Relaxed structures: Im-3m W(111) on P63/mmc Ti2AlN(0001)

4 cells of W(111) on 9 of Ti2AlN(0001), with [01-1] along [11-20]; the film is strained by −0.1% and −0.1% in the plane and +0.2% along its normal. The learned potential PET-MAD placed the film on the substrate, for up to three pairs of terminations. DFT then relaxed up to 6 Å on each side of the interface, with the rest of the substrate held and the rest of the film rigid, and the same atoms of each slab alone.

The interface (Al18N18Ti36W52), relaxed in r2SCAN+rVV10:
124
Lattice="8.9254 0 0 -4.4627 7.7296 0 0 0 38.4" pbc="T T F"
Al 0.001 1.715 7.263
Al 2.976 1.715 7.263
Al 5.951 1.715 7.263
Al -1.486 4.291 7.263
Al 1.489 4.291 7.263
Al 4.464 4.291 7.263
Al -2.974 6.868 7.263
Al 0.001 6.868 7.263
Al 2.976 6.868 7.263
Ti 1.487 0.858 9.491
Ti 4.462 0.858 9.491
Ti 7.438 0.858 9.491
Ti 0 3.434 9.491
Ti 2.975 3.434 9.491
Ti 5.95 3.434 9.491
Ti -1.488 6.011 9.491
Ti 1.487 6.011 9.491
Ti 4.462 6.011 9.491
N -0.001 0.001 10.662
N 2.974 0.001 10.662
N 5.949 0.001 10.662
N -1.489 2.577 10.662
N 1.486 2.577 10.662
N 4.462 2.577 10.662
N -2.976 5.154 10.662
N -0.001 5.154 10.662
N 2.974 5.154 10.662
Ti -0.001 1.718 11.824
Ti 2.974 1.718 11.824
Ti 5.949 1.718 11.824
Ti -1.489 4.294 11.824
Ti 1.487 4.294 11.824
Ti 4.462 4.294 11.824
Ti -2.976 6.871 11.824
Ti -0.001 6.871 11.824
Ti 2.974 6.871 11.824
Al 1.488 0.859 14.03
Al 4.463 0.859 14.03
Al 7.438 0.859 14.03
Al 0 3.435 14.03
Al 2.975 3.435 14.03
Al 5.95 3.435 14.03
Al -1.488 6.012 14.03
Al 1.488 6.012 14.03
Al 4.463 6.012 14.03
Ti -2.97 6.866 16.191
Ti -0.024 1.73 16.267
Ti 3.015 1.73 16.266
Ti -1.478 4.248 16.267
Ti 1.498 4.287 16.256
Ti 4.472 4.252 16.267
Ti 0.044 6.883 16.266
Ti 2.952 6.884 16.267
Ti 5.962 1.711 16.362
N 3.024 0.016 17.378
N 8.887 0.021 17.387
N 1.493 2.581 17.367
N 0.02 5.14 17.369
N 2.974 5.144 17.366
N 5.96 5.1 17.381
N 5.958 0 17.526
N 4.479 2.567 17.516
N 7.441 2.568 17.529
Ti 1.49 0.834 18.4
Ti -1.496 6.015 18.395
Ti 4.485 6.02 18.405
Ti 0.028 3.442 18.639
Ti 2.967 3.438 18.63
Ti 1.494 5.984 18.635
Ti 4.424 0.832 18.766
Ti 7.481 0.833 18.799
Ti 5.953 3.482 18.777
W 1.439 1.757 20.706
W -0.759 5.568 20.717
W 3.641 5.571 20.703
W 5.901 1.725 20.803
W -3.028 6.878 21.169
W -0.817 2.994 21.372
W 3.692 2.999 21.375
W 1.441 6.906 21.37
W 1.437 4.3 22.204
W 3.646 0.422 22.276
W 8.141 0.429 22.284
W 5.899 4.326 22.277
W 1.44 1.712 23.238
W -0.805 5.595 23.236
W 3.679 5.592 23.238
W 5.898 1.724 23.31
W -0.783 3.017 24.135
W 3.661 3.016 24.139
W -3.028 6.877 24.128
W 1.439 6.864 24.135
W 3.66 0.432 25.037
W 8.133 0.434 25.039
W 1.433 4.302 25.019
W 5.899 4.308 25.037
W 1.437 1.723 25.958
W 5.899 1.723 25.958
W -0.795 5.588 25.958
W 3.668 5.588 25.958
W -0.793 3.012 26.88
W 3.67 3.012 26.88
W -3.024 6.877 26.88
W 1.438 6.877 26.88
W 3.671 0.436 27.791
W 8.134 0.436 27.791
W 1.44 4.301 27.791
W 5.902 4.301 27.791
W 1.441 1.725 28.708
W 5.903 1.725 28.708
W -0.791 5.59 28.708
W 3.672 5.59 28.708
W -0.788 3.012 29.677
W 3.675 3.012 29.677
W -3.019 6.877 29.677
W 1.444 6.877 29.677
W 3.675 0.438 30.466
W 8.138 0.438 30.466
W 1.444 4.303 30.466
W 5.906 4.303 30.466
W 1.442 1.725 31.198
W 5.905 1.725 31.198
W -0.789 5.59 31.198
W 3.674 5.59 31.198

The strained slab of Im-3m W(111) alone (W52), relaxed in r2SCAN+rVV10:
52
Lattice="8.9254 0 0 -4.4627 7.7296 0 0 0 24" pbc="T T F"
W 1.465 1.706 6.765
W 5.927 1.705 6.765
W -0.767 5.57 6.765
W 3.696 5.57 6.765
W -0.769 2.995 7.494
W 3.693 2.995 7.494
W -3.001 6.86 7.494
W 1.462 6.86 7.494
W 3.683 0.425 8.22
W 8.146 0.424 8.22
W 1.452 4.289 8.22
W 5.915 4.289 8.22
W 1.455 1.711 9.255
W 5.918 1.711 9.255
W -0.776 5.576 9.255
W 3.687 5.576 9.255
W -0.775 2.998 10.139
W 3.688 2.999 10.139
W -3.006 6.863 10.139
W 1.456 6.863 10.139
W 3.686 0.423 11.059
W 8.148 0.423 11.059
W 1.454 4.288 11.059
W 5.917 4.288 11.059
W 1.455 1.71 11.996
W 5.918 1.71 11.996
W -0.776 5.575 11.996
W 3.686 5.575 11.996
W -0.775 3 12.918
W 3.688 3 12.918
W -3.006 6.865 12.918
W 1.457 6.865 12.918
W 3.69 0.424 13.829
W 8.152 0.424 13.829
W 1.458 4.289 13.829
W 5.921 4.289 13.829
W 1.459 1.713 14.746
W 5.922 1.713 14.746
W -0.772 5.577 14.746
W 3.69 5.577 14.746
W -0.769 3 15.715
W 3.693 3 15.715
W -3.001 6.864 15.715
W 1.462 6.864 15.715
W 3.693 0.426 16.505
W 8.156 0.426 16.505
W 1.462 4.291 16.505
W 5.925 4.291 16.505
W 1.461 1.713 17.236
W 5.923 1.713 17.236
W -0.771 5.578 17.236
W 3.692 5.578 17.236

The interface (Al18N18Ti36W52), relaxed in r2SCAN+rVV10:
124
Lattice="8.9254 0 0 -4.4627 7.7296 0 0 0 38.4" pbc="T T F"
Ti 0.001 1.714 7.344
Ti 2.976 1.714 7.344
Ti 5.951 1.714 7.344
Ti -1.487 4.29 7.344
Ti 1.488 4.29 7.344
Ti 4.464 4.29 7.344
Ti -2.974 6.867 7.344
Ti 0.001 6.867 7.344
Ti 2.976 6.867 7.344
N 0 0.001 8.501
N 2.975 0.001 8.501
N 5.95 0.001 8.501
N -1.488 2.577 8.501
N 1.488 2.577 8.501
N 4.463 2.577 8.501
N -2.975 5.154 8.501
N 0 5.154 8.501
N 2.975 5.154 8.501
Ti 1.489 0.857 9.654
Ti 4.464 0.857 9.654
Ti 7.439 0.857 9.654
Ti 0.001 3.434 9.654
Ti 2.976 3.434 9.654
Ti 5.952 3.434 9.654
Ti -1.486 6.01 9.654
Ti 1.489 6.01 9.654
Ti 4.464 6.01 9.654
Al 0 1.718 11.875
Al 2.975 1.718 11.875
Al 5.95 1.718 11.875
Al -1.488 4.294 11.875
Al 1.488 4.294 11.875
Al 4.463 4.294 11.875
Al -2.975 6.871 11.875
Al 0 6.871 11.875
Al 2.975 6.871 11.875
Ti 7.456 0.848 14.066
Ti 1.483 0.851 14.113
Ti 4.439 0.85 14.068
Ti 0.024 3.45 14.117
Ti 2.946 3.452 14.121
Ti 5.946 3.459 14.068
Ti -1.5 6.019 14.12
Ti 1.487 5.983 14.117
Ti 4.466 6.019 14.113
N -1.469 2.589 15.202
N 4.439 2.59 15.21
N 1.486 7.706 15.202
N 2.977 0.001 15.289
N 8.918 0.004 15.287
N 1.489 2.599 15.295
N 0.018 5.142 15.293
N 2.956 5.14 15.295
N 5.95 5.151 15.289
Ti 5.951 1.717 16.248
Ti 0.005 1.744 16.415
Ti 2.97 1.743 16.417
Ti -1.462 4.285 16.411
Ti 4.438 4.286 16.417
Ti 0.021 6.852 16.412
Ti 2.955 6.852 16.416
Ti -2.981 6.874 16.484
Ti 1.488 4.294 16.677
Al 4.641 0.959 18.336
Al 7.267 0.957 18.334
Al 5.952 3.23 18.336
Al 1.481 0.867 18.732
Al -1.482 6.008 18.73
Al 4.453 6.014 18.732
Al -0.542 3.119 19.401
Al 3.513 3.124 19.393
Al 1.49 6.638 19.401
W 1.491 4.291 20.549
W 3.649 0.389 20.552
W 8.241 0.394 20.555
W 5.949 4.374 20.552
W 5.947 1.719 21.085
W 1.489 1.733 21.315
W -0.721 5.569 21.317
W 3.705 5.572 21.315
W -0.761 2.999 22.231
W 3.726 3.001 22.233
W -2.976 6.87 22.22
W 1.484 6.887 22.231
W 3.733 0.436 23.128
W 8.17 0.435 23.13
W 1.49 4.292 23.135
W 5.951 4.277 23.128
W 5.953 1.715 24.017
W 1.489 1.716 24.061
W -0.74 5.579 24.061
W 3.721 5.581 24.061
W -0.745 3.002 24.95
W -2.973 6.869 24.94
W 1.489 6.873 24.95
W 3.724 3.002 24.953
W 3.721 0.427 25.877
W 8.184 0.427 25.877
W 1.49 4.292 25.877
W 5.953 4.292 25.877
W 1.491 1.716 26.799
W 5.954 1.716 26.799
W -0.74 5.581 26.799
W 3.723 5.581 26.799
W -0.738 3.005 27.709
W 3.724 3.005 27.709
W -2.97 6.87 27.709
W 1.493 6.87 27.709
W 3.725 0.429 28.627
W 8.188 0.429 28.627
W 1.494 4.294 28.627
W 5.956 4.294 28.627
W 1.497 1.716 29.595
W 5.96 1.716 29.595
W -0.735 5.581 29.595
W 3.728 5.581 29.595
W -0.734 3.007 30.385
W 3.728 3.007 30.385
W -2.966 6.872 30.385
W 1.497 6.872 30.385
W 3.727 0.429 31.117
W 8.189 0.429 31.117
W 1.495 4.294 31.117
W 5.958 4.294 31.117
